Relaxed surfaces of SnAg2Mg7Te10 (P2)

Miller indices refer to the conventional cell with roughly a = 10.1 Å, b = 6.4 Å, c = 10.1 Å, beta = 90.2°. A slab's termination, or an adsorbate's site, needn't be the most stable one. Unless it was free, the lattice is the bulk crystal's, which may come from another functional.

A (111) slab (6 Ag, 21 Mg, 3 Sn and 30 Te atoms), relaxed in r2SCAN+rVV10 with the first 24 atoms held:
60
Lattice="12.0245 0 0 3.5135 11.5505 0 0 0 28.5656" pbc="T T F"
Ag 11.963 10.684 11.542
Te 11.09 0.215 11.749
Mg 9.495 7.047 12.008
Te 12.085 8.007 12.262
Ag 6.903 3.319 12.645
Te 9.474 4.366 12.711
Mg 7.896 11.122 13.041
Te 6.861 0.625 13.231
Mg 5.313 7.402 13.402
Te 7.808 8.47 13.685
Mg 2.641 3.754 13.952
Te 5.144 4.789 14.209
Sn 0.052 0.039 14.341
Te 2.62 1.027 14.729
Mg 12.919 7.813 14.845
Te 3.532 8.886 15.129
Mg 10.313 4.214 15.304
Te 12.922 5.142 15.611
Mg 7.624 0.415 15.812
Te 10.319 1.422 16.052
Ag 8.514 8.143 16.351
Te 11.154 9.224 16.558
Mg 6.046 4.506 16.816
Te 8.636 5.466 17.07
Te 11.551 0.075 7.804
Te 13.224 6.906 7.817
Mg 13.11 9.596 8.245
Ag 11.039 5.425 8.588
Te 10.202 2.686 8.662
Te 10.99 11.173 8.823
Sn 3.326 2.589 9.074
Te 8.768 7.001 9.265
Mg 8.887 9.705 9.557
Te 5.978 3.476 9.789
Mg 6.268 6.148 9.926
Mg 4.376 10.532 10.013
Te 6.943 11.479 10.394
Mg 8.106 1.796 10.514
Mg 13.758 6.666 10.48
Te 4.316 7.834 10.786
Mg 11.346 3.012 11.181
Te 1.912 3.949 11.257
Te 5.898 1.803 17.41
Ag 3.249 0.87 17.526
Mg 4.35 8.607 17.916
Te 6.851 9.677 17.97
Te 4.124 5.893 18.228
Mg 1.614 4.67 18.341
Mg 11.238 1.229 18.892
Sn 12.174 8.897 19.172
Te 1.72 2.15 19.366
Te 14.666 10.009 19.588
Mg 7.334 1.252 19.661
Mg 9.396 5.252 19.786
Te 12.09 6.287 20.033
Ag 5.961 6.234 20.083
Mg 8.214 8.853 20.163
Te 9.488 2.574 20.518
Te 10.506 10.317 20.87
Te 7.971 6.667 21.692

A (111) slab (6 Ag, 21 Mg, 3 Sn and 30 Te atoms), relaxed in r2SCAN+rVV10 with the first 24 atoms held:
60
Lattice="12.0245 0 0 3.5135 11.5505 0 0 0 28.5254" pbc="T T F"
Mg 7.624 0.415 11.47
Te 10.319 1.422 11.709
Ag 8.514 8.143 12.008
Te 11.154 9.224 12.215
Mg 6.046 4.506 12.474
Te 8.636 5.466 12.728
Ag 3.455 0.777 13.111
Te 6.025 1.824 13.176
Mg 4.447 8.581 13.507
Te 6.925 9.634 13.697
Mg 1.864 4.86 13.868
Te 4.359 5.929 14.151
Mg 11.216 1.212 14.418
Te 1.695 2.248 14.674
Sn 12.141 9.048 14.807
Te 14.709 10.036 15.195
Mg 9.47 5.271 15.311
Te 12.108 6.344 15.594
Mg 6.864 1.672 15.769
Te 9.474 2.601 16.077
Mg 7.689 9.424 16.278
Te 10.383 10.431 16.517
Ag 5.065 5.602 16.816
Te 7.705 6.682 17.023
Te 11.339 0.14 7.291
Te 12.385 7.824 7.743
Ag 12.475 10.509 8.07
Te 9.814 4.153 8.168
Mg 9.952 6.825 8.275
Te 6.915 0.628 8.834
Ag 7.391 3.34 8.95
Te 7.847 8.396 9.213
Mg 8.072 11.073 9.396
Sn 11.942 0.087 9.832
Te 5.157 4.728 9.768
Mg 5.415 7.411 9.777
Mg 2.651 3.78 10.121
Te 2.502 1.043 10.426
Mg 12.894 7.856 10.374
Mg 10.208 4.153 10.841
Te 3.445 8.975 10.906
Te 12.786 5.234 11.366
Mg 2.427 2.116 17.358
Te 5.103 2.902 17.451
Ag 14.468 9.234 17.806
Te 6.149 10.901 18.044
Mg 12.86 6.012 18.414
Te 3.437 6.835 18.711
Mg 10.488 2.273 18.762
Te 12.922 3.402 19.191
Mg 11.562 10.238 19.313
Sn 8.611 6.562 19.636
Mg 4.607 9.13 19.597
Mg 6.489 2.535 19.718
Te 14.147 11.141 19.748
Te 11.171 7.534 20.074
Mg 7.862 10.461 20.143
Te 8.722 3.927 20.525
Te 6.496 0.19 21.071
Te 6.868 8.103 21.22

A (123) slab (10 Ag, 35 Mg, 5 Sn and 50 Te atoms), relaxed in r2SCAN+rVV10 with the first 20 atoms held:
100
Lattice="15.7265 0 0 -5.3484 18.6075 0 0 0 23.7488" pbc="T T F"
Mg 7.864 -0.001 11.841
Te 5.253 0.93 11.826
Te 13.114 0.888 11.836
Mg 13.088 3.749 11.794
Te 10.46 4.648 11.838
Mg 10.562 7.433 11.804
Te -0.049 8.352 11.832
Te 7.83 8.376 11.799
Mg -0.117 11.08 11.764
Mg 7.868 11.262 11.827
Te 5.178 12.177 11.83
Te 2.465 15.833 11.835
Sn -5.308 18.551 11.773
Te 2.584 4.666 11.86
Mg 2.496 7.365 11.882
Te -2.65 12.114 11.894
Mg -2.694 14.835 11.862
Ag 5.123 15.036 11.859
Te 10.359 15.776 11.906
Ag 5.163 3.7 11.985
Te 2.408 4.558 6.826
Sn -2.501 14.994 7.038
Te 13.062 0.87 7.065
Te 10.374 4.521 7.057
Te -2.845 12.177 7.068
Te 2.518 15.767 7.146
Te 10.441 15.757 7.132
Te 5.076 0.946 7.227
Te 7.655 8.193 7.181
Te -0.208 8.343 7.184
Te 5.171 12.023 7.175
Mg 12.806 3.491 7.775
Mg 2.065 7.017 7.811
Mg 10.167 7.092 7.834
Mg -0.512 10.961 7.842
Mg 10.084 18.39 7.767
Mg 4.598 3.503 7.946
Mg 4.862 14.63 7.876
Ag 7.464 10.817 8
Ag 2.018 18.304 7.95
Mg 9.268 3.704 9.449
Ag 1.52 4.061 9.379
Mg 3.917 11.223 9.435
Mg 9.17 14.858 9.445
Mg 6.455 18.577 9.352
Mg -1.413 7.436 9.522
Sn 6.514 7.355 9.511
Te 11.736 8.494 9.527
Ag 11.892 11.335 9.515
Mg 1.323 14.947 9.463
Mg -1.308 18.576 9.546
Te 9.203 0.936 9.598
Te 1.368 1.069 9.599
Te -1.254 4.659 9.585
Te 3.871 8.343 9.581
Te 1.275 12.111 9.587
Te 9.197 12.121 9.588
Te -1.384 15.769 9.602
Te 6.586 15.834 9.61
Te 6.529 4.589 9.672
Te 14.343 4.775 14.007
Te 11.872 8.386 14.038
Sn 3.845 11.068 14.032
Te 9.174 12.257 14.049
Te 1.303 0.894 14.08
Te 9.123 0.936 14.122
Mg 1.213 3.823 14.109
Te 6.634 4.73 14.136
Te 1.203 12.032 14.126
Te -1.416 15.79 14.128
Te 6.649 15.903 14.066
Mg -1.267 18.582 14.137
Mg 9.226 3.69 14.189
Mg 6.538 7.455 14.245
Te 3.805 8.281 14.213
Mg 11.738 11.159 14.185
Mg 1.275 14.999 14.201
Mg 11.718 0.015 14.259
Ag -1.058 7.66 14.344
Ag 9.301 15.093 14.512
Ag 1.721 7.014 15.594
Mg 4.796 14.755 15.626
Mg 4.742 3.535 15.696
Mg 10.198 7.225 15.835
Mg 7.582 10.938 15.772
Ag 1.994 18.221 15.773
Mg -0.522 10.59 15.907
Mg -3.128 14.607 15.933
Mg 9.943 18.196 15.899
Te 5.044 12.01 16.341
Te 5.079 0.957 16.471
Te 13.015 0.998 16.512
Sn 13.284 3.884 16.515
Te 2.335 4.502 16.501
Te 10.48 4.579 16.525
Te 7.791 8.354 16.52
Te -2.776 11.972 16.532
Te 2.454 15.669 16.563
Te -0.36 8.113 16.932
Te 10.378 15.768 16.941

A (10-2) slab (6 Ag, 21 Mg, 3 Sn and 30 Te atoms), relaxed in r2SCAN+rVV10 with the first 20 atoms held:
60
Lattice="6.4398 0 0 0 22.8005 0 0 0 25.9162" pbc="T T F"
Mg 6.358 18.367 11.748
Te 4.866 2.287 11.832
Sn 6.342 4.642 11.833
Te 4.866 6.997 11.834
Te 4.811 11.47 11.84
Te 4.824 16.042 11.833
Te 4.811 20.615 11.827
Ag 0.112 22.777 11.813
Ag 0.112 9.307 11.854
Mg 6.358 13.717 11.919
Te 1.641 13.784 14.047
Te 1.635 0.102 14.107
Te 1.575 4.635 14.099
Mg 3.199 6.99 14.128
Mg 3.217 11.503 14.107
Mg 3.199 16.015 14.087
Te 1.575 18.371 14.116
Mg 3.237 20.73 14.055
Mg 3.237 2.276 14.16
Te 1.641 9.221 14.168
Te 4.593 6.847 6.992
Te 4.665 20.556 7.027
Te 4.744 2.304 7.137
Te 4.794 11.374 7.142
Te 4.797 16.032 7.178
Mg 5.945 4.643 7.703
Mg 6.025 22.757 7.838
Sn 5.916 13.689 7.904
Ag 5.967 8.965 7.964
Ag 5.972 18.421 7.988
Mg 3.26 2.28 9.436
Mg 3.344 6.992 9.398
Mg 3.333 20.583 9.419
Mg 3.232 16.129 9.549
Te 1.705 0.04 9.563
Te 1.613 4.66 9.594
Te 1.684 9.132 9.579
Mg 3.295 11.275 9.572
Te 1.656 13.696 9.623
Te 1.68 18.334 9.647
Te 4.868 6.957 16.33
Te 4.884 11.662 16.337
Te 4.928 15.907 16.329
Sn 6.243 18.369 16.325
Te 4.938 20.824 16.327
Te 4.9 2.212 16.363
Mg 6.309 4.582 16.525
Mg 0.003 9.34 16.454
Ag 0.467 13.66 16.593
Ag 0.599 0.213 16.659
Mg 2.644 20.868 17.949
Mg 2.684 15.919 18.011
Mg 2.785 2.298 18.115
Mg 2.725 7.021 18.066
Mg 2.793 11.561 18.109
Te 1.426 18.382 18.565
Te 1.529 4.656 18.695
Te 1.449 9.284 18.818
Te 1.565 13.789 19.104
Te 1.561 0.134 19.22

A (11-1) slab (6 Ag, 21 Mg, 3 Sn and 30 Te atoms), relaxed in r2SCAN+rVV10 with the first 24 atoms held:
60
Lattice="12.0245 0 0 -3.3843 11.589 0 0 0 28.5606" pbc="T T F"
Te 4.359 6.694 11.531
Mg 6.046 4.508 11.776
Te 0.083 8.123 11.992
Mg 1.864 5.862 12.26
Te 7.705 9.498 12.509
Mg 9.47 7.289 12.724
Te 3.477 10.956 12.995
Ag 5.065 8.723 13.29
Te 2.62 0.835 13.498
Mg 0.998 10.21 13.763
Te 10.319 2.152 13.909
Sn -3.332 11.55 14.102
Te 6.025 3.594 14.393
Mg 7.624 1.392 14.61
Te 1.695 5.074 14.878
Ag 3.455 2.956 15.225
Te 9.474 6.435 15.368
Mg -0.808 4.283 15.594
Te 5.187 7.826 15.914
Mg 6.864 5.661 15.966
Te 0.91 9.265 16.323
Mg 2.597 7.079 16.568
Te 8.659 10.695 16.784
Mg -1.585 8.434 17.052
Te 3.272 5.869 7.153
Te -1.139 7.404 7.703
Te 6.76 8.638 7.984
Mg 0.841 5.63 8.257
Te 2.567 10.096 8.693
Mg 4.275 7.861 8.862
Ag 8.486 6.967 9.14
Te -1.748 11.344 9.064
Te 9.556 1.167 9.238
Mg 3.758 4.581 9.443
Sn 0.035 9.265 9.381
Mg 7.638 10.502 9.771
Te 5.229 2.429 10.136
Ag 7.31 0.267 10.444
Te 0.943 3.894 10.479
Mg 2.698 1.606 10.795
Mg 10.289 2.939 11.12
Te 8.672 5.194 11.164
Te 7.609 0.55 17.266
Mg 5.967 9.993 17.455
Te 3.406 1.789 17.783
Te 11.003 3.271 18.148
Ag 1.726 11.126 18.293
Mg 0.833 1.26 18.557
Mg 4.231 4.164 18.684
Te 6.944 4.702 18.67
Ag -0.04 5.61 19.09
Te 2.6 6.266 19.273
Sn 8.568 2.261 19.394
Mg 7.612 7.219 19.615
Te -1.722 7.667 19.72
Mg 3.34 8.831 20.03
Te 6.077 9.371 20.164
Mg -0.772 10.171 20.512
Te 0.378 0.052 20.955
Te 1.802 10.78 21.039

A (11-1) slab (6 Ag, 21 Mg, 3 Sn and 30 Te atoms), relaxed in r2SCAN+rVV10 with the first 24 atoms held:
60
Lattice="12.0245 0 0 -3.3843 11.589 0 0 0 28.5606" pbc="T T F"
Te 4.359 6.694 11.531
Mg 6.046 4.508 11.776
Te 0.083 8.123 11.992
Mg 1.864 5.862 12.26
Te 7.705 9.498 12.509
Mg 9.47 7.289 12.724
Te 3.477 10.956 12.995
Ag 5.065 8.723 13.29
Te 2.62 0.835 13.498
Mg 0.998 10.21 13.763
Te 10.319 2.152 13.909
Sn -3.332 11.55 14.102
Te 6.025 3.594 14.393
Mg 7.624 1.392 14.61
Te 1.695 5.074 14.878
Ag 3.455 2.956 15.225
Te 9.474 6.435 15.368
Mg -0.808 4.283 15.594
Te 5.187 7.826 15.914
Mg 6.864 5.661 15.966
Te 0.91 9.265 16.323
Mg 2.597 7.079 16.568
Te 8.659 10.695 16.784
Mg -1.585 8.434 17.052
Te 3.263 5.861 7.151
Te -1.163 7.366 7.692
Te 6.737 8.651 7.989
Mg 0.83 5.609 8.247
Te 2.53 10.073 8.659
Mg 4.254 7.861 8.86
Ag 8.465 6.978 9.136
Te -1.755 11.324 9.061
Te 9.527 1.154 9.316
Sn 0.012 9.233 9.362
Mg 3.745 4.585 9.45
Mg 7.637 10.502 9.779
Te 5.216 2.432 10.133
Ag 7.216 0.244 10.406
Te 0.945 3.889 10.482
Mg 2.69 1.593 10.79
Mg 10.299 2.961 11.136
Te 8.666 5.202 11.16
Te 7.614 0.548 17.265
Mg 5.969 9.987 17.466
Te 3.408 1.794 17.778
Te 11.007 3.269 18.147
Ag 1.726 11.134 18.281
Mg 0.838 1.259 18.568
Mg 4.232 4.169 18.687
Te 6.946 4.701 18.67
Ag -0.054 5.611 19.092
Te 2.59 6.264 19.273
Sn 8.573 2.259 19.395
Mg 7.606 7.217 19.621
Te -1.728 7.674 19.721
Mg 3.338 8.827 20.029
Te 6.061 9.357 20.171
Mg -0.783 10.178 20.526
Te 0.382 0.074 20.97
Te 1.797 10.788 21.024

A (32-1) slab (10 Ag, 35 Mg, 5 Sn and 50 Te atoms), relaxed in r2SCAN+rVV10 with the first 20 atoms held:
100
Lattice="15.8249 0 0 -5.1674 18.5751 0 0 0 23.7318" pbc="T T F"
Mg 7.927 0.043 11.744
Sn 13.244 3.68 11.798
Te 13.208 6.495 11.833
Mg 10.504 7.504 11.799
Te 10.603 10.232 11.844
Mg 0.021 11.138 11.839
Te 0.062 2.83 11.929
Te 7.895 2.776 11.92
Mg 5.293 3.735 11.865
Te 5.324 6.507 11.863
Mg 2.724 7.334 11.874
Te 2.733 10.225 11.852
Te -0.004 13.973 11.856
Te 7.992 14.02 11.858
Ag -2.699 14.93 11.904
Mg 5.412 14.886 11.866
Te -2.55 17.682 11.885
Te 5.375 17.664 11.862
Ag 8.024 11.248 11.988
Mg -5.101 18.563 11.959
Te 8.095 2.83 6.946
Te 13.449 6.502 7.025
Te 5.447 6.563 7.069
Te 0.177 14.137 7.082
Te -2.485 17.881 7.139
Sn 10.586 18.45 7.128
Te 0.097 2.739 7.193
Te 8.186 14.001 7.166
Te 5.538 17.759 7.235
Te 2.756 10.327 7.272
Te 10.525 9.953 7.395
Mg 8.259 0.293 7.842
Mg 5.772 3.932 7.813
Mg 13.543 3.934 7.79
Mg 5.845 15.141 7.828
Mg 3.103 7.607 7.87
Mg -2.152 15.243 7.915
Ag 11.103 7.347 8.007
Mg 8.327 11.42 7.955
Ag 0.349 11.633 8.059
Ag 8.809 3.679 9.449
Mg -1.29 7.398 9.363
Mg 1.263 14.883 9.427
Mg 1.407 3.632 9.49
Mg 6.531 7.322 9.483
Sn 4.046 11.116 9.522
Mg 11.925 11.076 9.53
Te 4.013 2.759 9.574
Te 11.713 2.855 9.614
Te 1.337 6.443 9.605
Te 9.16 6.476 9.64
Te -1.284 10.147 9.647
Te -3.847 13.882 9.577
Te 3.99 13.94 9.595
Mg 9.377 14.826 9.566
Te 1.375 17.636 9.58
Ag -1.34 18.532 9.567
Mg 6.742 18.567 9.577
Te 6.632 10.171 9.745
Te 9.394 17.664 9.671
Te 9.198 6.562 14.042
Sn 1.519 14.868 14.022
Te 11.896 2.754 14.066
Te 3.893 2.862 14.1
Mg 9.19 3.814 14.147
Te 1.38 6.484 14.149
Te 6.584 10.075 14.06
Te -1.27 10.175 14.108
Te 9.267 17.621 14.089
Te 1.397 17.683 14.063
Mg 3.774 0.094 14.209
Mg -1.241 7.378 14.247
Mg 11.872 11.048 14.16
Te 11.847 13.838 14.153
Te 4.164 13.999 14.238
Ag 6.42 7.261 14.34
Mg 4.103 11.145 14.29
Mg 9.227 14.787 14.282
Mg 6.646 18.437 14.256
Ag 1.175 3.699 14.48
Mg -2.262 15.276 15.64
Ag -4.566 18.444 15.684
Mg 5.656 4.099 15.8
Mg 8.32 11.221 15.796
Mg 0.47 11.355 15.822
Mg 8.346 0.327 15.895
Mg 13.772 3.842 15.867
Mg 3.174 7.673 15.872
Ag 5.915 15.394 15.899
Te 0.231 14.091 16.348
Te 8.053 2.949 16.494
Te 13.288 6.46 16.49
Te 10.729 10.065 16.497
Te 8.003 13.814 16.528
Te 0.109 2.433 16.623
Sn 10.419 7.188 16.593
Te 2.818 10.314 16.564
Te -2.175 17.76 16.68
Te 5.545 17.95 16.682
Te 5.448 6.599 16.821

A (32-1) slab (10 Ag, 35 Mg, 5 Sn and 50 Te atoms), relaxed in r2SCAN+rVV10 with the first 20 atoms held:
100
Lattice="15.8249 0 0 -5.1674 18.5751 0 0 0 23.7318" pbc="T T F"
Mg 7.927 0.043 11.744
Sn 13.244 3.68 11.798
Te 13.208 6.495 11.833
Mg 10.504 7.504 11.799
Te 10.603 10.232 11.844
Mg 0.021 11.138 11.839
Te 0.062 2.83 11.929
Te 7.895 2.776 11.92
Mg 5.293 3.735 11.865
Te 5.324 6.507 11.863
Mg 2.724 7.334 11.874
Te 2.733 10.225 11.852
Te -0.004 13.973 11.856
Te 7.992 14.02 11.858
Ag -2.699 14.93 11.904
Mg 5.412 14.886 11.866
Te -2.55 17.682 11.885
Te 5.375 17.664 11.862
Ag 8.024 11.248 11.988
Mg -5.101 18.563 11.959
Te 8.109 2.847 6.934
Te 13.451 6.508 7.018
Te 5.451 6.572 7.069
Te 0.152 14.123 7.093
Sn 10.568 18.44 7.124
Te 0.102 2.735 7.196
Te 8.184 13.999 7.162
Te 5.557 17.764 7.223
Te -2.508 17.859 7.226
Te 2.762 10.322 7.273
Te 10.539 9.966 7.367
Mg 8.287 0.311 7.828
Mg 5.79 3.944 7.813
Mg 13.551 3.941 7.784
Mg 5.847 15.146 7.826
Mg 3.103 7.601 7.876
Mg 8.337 11.416 7.948
Mg -2.181 15.212 7.936
Ag 11.103 7.358 7.998
Ag 0.357 11.616 8.058
Ag 8.818 3.667 9.449
Mg -1.295 7.395 9.36
Mg 1.261 14.881 9.424
Mg 1.404 3.632 9.489
Mg 6.541 7.319 9.487
Sn 4.051 11.116 9.523
Mg 11.918 11.059 9.522
Te 4.02 2.782 9.571
Te 11.72 2.857 9.609
Te 1.332 6.445 9.609
Te 9.168 6.469 9.63
Te 3.99 13.942 9.592
Te 11.958 13.858 9.604
Mg 9.367 14.828 9.562
Te 1.408 17.636 9.559
Ag -1.265 18.57 9.613
Mg 6.741 18.57 9.576
Te -1.287 10.144 9.65
Te 6.637 10.171 9.744
Te 9.385 17.662 9.675
Sn 1.513 14.875 14.024
Te 11.898 2.767 14.073
Te 3.898 2.873 14.106
Mg 9.185 3.823 14.148
Te 1.38 6.498 14.149
Te 9.207 6.573 14.053
Te 6.588 10.081 14.07
Te -1.27 10.184 14.109
Te 9.273 17.631 14.102
Te 1.389 17.69 14.058
Mg 3.766 0.11 14.211
Mg -1.242 7.387 14.242
Mg 11.868 11.044 14.162
Te 11.837 13.837 14.151
Te 4.158 14 14.234
Ag 6.427 7.265 14.336
Mg 4.101 11.145 14.287
Mg 9.223 14.807 14.27
Mg 6.651 18.448 14.25
Ag 1.181 3.711 14.48
Mg -2.27 15.285 15.629
Ag -4.576 18.483 15.705
Mg 5.657 4.12 15.803
Mg 8.332 11.227 15.8
Mg 0.469 11.362 15.825
Mg 8.337 0.342 15.889
Mg 13.779 3.868 15.87
Mg 3.172 7.684 15.873
Ag 5.896 15.404 15.892
Te 0.222 14.098 16.347
Te 8.049 2.96 16.498
Te 13.284 6.484 16.487
Te 10.736 10.08 16.509
Te 7.988 13.825 16.511
Te 0.117 2.474 16.642
Sn 10.417 7.199 16.611
Te 2.82 10.326 16.567
Te -2.182 17.764 16.677
Te 5.535 17.959 16.672
Te 5.451 6.621 16.823

A (011) slab (4 Ag, 14 Mg, 2 Sn and 20 Te atoms), relaxed in r2SCAN+rVV10 with the first 16 atoms held:
40
Lattice="10.1547 0 0 0.0765 12.0728 0 0 0 26.2143" pbc="T T F"
Sn 0 0.052 11.345
Mg 5.116 6.038 11.426
Te 6.102 3.46 11.684
Te 1.098 9.522 11.682
Mg 9.159 7.741 12.479
Ag 4.162 1.723 12.647
Te 0.038 5.181 12.784
Te 5.154 11.2 12.811
Mg 8.076 3.546 13.567
Mg 3.234 9.483 13.621
Te 9.134 0.87 13.839
Te 4.129 6.915 13.863
Mg 2.155 5.179 14.597
Mg 7.073 11.209 14.71
Te 3.048 2.625 15.024
Te 8.126 8.584 14.981
Te 5.487 2.363 7.17
Te 4.438 10.316 8.061
Ag 4.37 4.435 8.286
Mg 3.906 0.813 8.748
Te 8.666 5.315 8.75
Mg 7.227 2.849 9.25
Te 8.281 0.146 9.377
Mg 2.777 8.889 9.511
Te 2.929 6.164 9.645
Mg 0.774 4.505 10.244
Ag 6.034 10.915 10.231
Te 7.42 7.347 10.257
Te 2.039 1.874 10.646
Ag 6.43 6.475 15.222
Mg 1.207 0.709 15.826
Te 2.199 10.233 16.074
Mg 5.296 2.126 16.273
Te 7.345 4.047 16.285
Te 1.422 6.271 17.084
Sn 10.108 8.79 17.177
Mg 10.003 4.152 17.342
Te 6.173 11.84 17.278
Mg 8.161 1.416 17.476
Te 0.462 1.71 18.363

A (201) slab (6 Ag, 21 Mg, 3 Sn and 30 Te atoms), relaxed in r2SCAN+rVV10 with the first 20 atoms held:
60
Lattice="6.4398 0 0 0 22.741 0 0 0 26.012" pbc="T T F"
Te 4.866 0.022 11.793
Mg 3.199 2.315 11.82
Mg 3.237 20.436 11.76
Te 4.824 4.569 11.867
Mg 3.199 6.822 11.915
Te 4.866 9.115 11.942
Te 4.811 13.671 11.88
Mg 3.217 15.939 11.867
Te 4.811 18.207 11.855
Mg 3.237 11.443 11.975
Ag 0.112 13.666 14.042
Sn 6.342 0 14.147
Te 1.641 6.762 14.145
Te 1.635 11.371 14.147
Te 1.641 15.98 14.149
Mg 6.358 18.108 14.102
Te 1.575 20.476 14.12
Te 1.575 2.265 14.175
Mg 6.358 4.633 14.193
Ag 0.112 9.075 14.252
Te 4.939 0.002 6.946
Te 5.019 18.251 6.927
Te 4.956 4.538 7.117
Te 4.969 13.764 7.094
Te 4.968 9.179 7.235
Mg 3.644 2.167 7.78
Mg 3.695 6.774 7.823
Mg 3.655 16.129 7.809
Mg 3.737 20.457 7.841
Mg 3.671 11.59 7.881
Ag 6.37 22.695 9.277
Ag 6.26 18.278 9.397
Mg 6.322 4.394 9.505
Mg 6.261 13.929 9.538
Te 1.598 2.258 9.603
Te 1.552 6.782 9.583
Sn 6.433 9.169 9.643
Te 1.595 16.014 9.604
Te 1.611 20.492 9.581
Te 1.542 11.53 9.656
Te 4.682 9.096 16.328
Te 4.932 13.659 16.324
Te 4.815 4.538 16.419
Mg 3.2 11.46 16.41
Mg 3.171 15.826 16.449
Te 4.773 18.184 16.415
Te 4.812 0.024 16.463
Mg 3.159 6.78 16.529
Mg 3.153 2.349 16.637
Mg 3.153 20.443 16.553
Ag 0.524 4.155 18.043
Mg 0.398 8.987 17.987
Ag 0.59 0.188 18.086
Mg 0.45 18.243 18.183
Te 1.672 11.351 18.748
Te 1.59 6.638 18.771
Te 1.689 15.852 18.814
Sn 6.283 13.595 18.86
Te 1.753 20.549 18.871
Te 2.031 2.214 19.095

A (10-2) slab (12 Ag, 42 Mg, 6 Sn and 60 Te atoms), relaxed in r2SCAN+rVV10:
120
Lattice="12.8797 0 0 0 22.8005 0 0 0 28.1657" pbc="T T F"
Te 8.053 9.22 6.762
Te 7.96 18.264 6.82
Te 7.864 0.102 6.992
Te 8.045 4.585 7.21
Te 7.87 13.711 7.32
Mg 9.179 2.246 7.879
Mg 8.993 7.003 7.948
Mg 8.92 20.571 7.865
Mg 9.131 11.326 7.994
Mg 9.077 16.125 7.977
Sn 0.309 13.757 9.156
Mg 6.318 0.187 9.327
Te 4.581 2.372 9.25
Mg 6.198 4.565 9.255
Ag 6.858 9.212 9.254
Ag 6.82 18.222 9.331
Te 5.058 7.037 9.412
Te 4.915 16.045 9.427
Te 11.222 20.535 9.42
Te 11.285 6.976 9.541
Te 4.935 11.368 9.514
Te 5.161 20.47 9.517
Te 11.401 2.303 9.581
Te 11.358 11.517 9.593
Sn 6.306 13.712 9.617
Te 11.28 15.943 9.609
Mg 12.58 4.695 10.081
Ag 12.546 18.289 10.219
Mg 12.578 22.694 10.305
Ag 12.642 9.228 10.353
Te 8.062 0.138 11.613
Mg 3.417 2.271 11.666
Te 8.036 4.645 11.703
Mg 3.582 7.064 11.665
Mg 3.548 20.494 11.741
Mg 9.6 20.619 11.732
Mg 9.687 7.004 11.827
Te 8.058 9.203 11.764
Te 1.651 13.733 11.775
Mg 3.366 15.982 11.751
Te 1.85 18.291 11.808
Te 8.007 18.322 11.824
Te 1.898 22.777 11.848
Mg 9.666 2.317 11.855
Te 1.798 4.692 11.896
Te 1.923 9.184 11.935
Mg 9.718 11.428 11.861
Mg 3.412 11.487 11.857
Te 8.036 13.729 11.889
Mg 9.65 16.062 11.875
Mg 0.039 18.366 13.887
Te 11.288 20.59 13.932
Te 11.464 2.304 14.041
Sn 6.486 4.609 14.032
Te 11.374 11.419 14.038
Mg 12.851 13.737 14.041
Ag 0.196 22.698 14.045
Ag 6.715 22.788 14.027
Te 4.958 2.282 14.072
Sn 0.046 4.675 14.133
Te 5.024 6.98 14.124
Te 11.398 7.002 14.093
Ag 0.275 9.296 14.139
Ag 6.635 9.387 14.12
Te 4.887 16.006 14.094
Te 11.327 16.079 14.072
Mg 6.411 18.347 14.125
Te 4.934 20.665 14.127
Te 4.849 11.495 14.234
Mg 6.479 13.719 14.279
Te 8.363 0.1 16.23
Mg 3.247 2.28 16.339
Te 8.238 4.592 16.27
Mg 3.227 6.967 16.311
Te 8.338 9.307 16.317
Te 1.567 13.762 16.341
Mg 3.21 16.022 16.291
Te 1.596 18.356 16.277
Mg 9.852 20.597 16.308
Mg 3.278 20.656 16.304
Te 1.618 0.081 16.401
Mg 3.16 11.466 16.433
Mg 9.988 11.59 16.424
Te 8.29 13.794 16.357
Mg 9.806 16.103 16.415
Te 8.091 18.352 16.39
Mg 10.022 2.22 16.501
Te 1.597 4.639 16.462
Mg 9.857 7.013 16.5
Te 1.622 9.146 16.553
Ag 6.202 0.056 17.813
Mg 6.138 9.39 17.861
Ag 6.107 13.796 17.947
Mg 6.14 4.589 18.085
Sn 12.746 18.372 18.549
Te 4.845 2.308 18.624
Te 4.961 6.981 18.584
Te 11.601 11.614 18.649
Te 4.84 16.141 18.557
Te 4.918 20.567 18.572
Te 4.782 11.55 18.745
Te 11.355 16.04 18.739
Te 11.375 20.717 18.652
Te 11.498 2.247 18.754
Mg 12.758 9.097 18.838
Ag 0.38 13.863 18.835
Ag 0.418 0.072 18.912
Mg 12.638 4.719 18.911
Te 11.021 6.912 18.916
Sn 6.749 18.328 19.01
Mg 2.553 2.281 20.217
Mg 2.637 15.96 20.189
Mg 2.691 20.758 20.172
Mg 2.739 7.038 20.286
Mg 2.48 11.513 20.3
Te 1.43 18.373 20.845
Te 1.605 4.699 20.956
Te 1.424 9.182 21.174
Te 1.52 13.82 21.346
Te 1.613 0.064 21.403
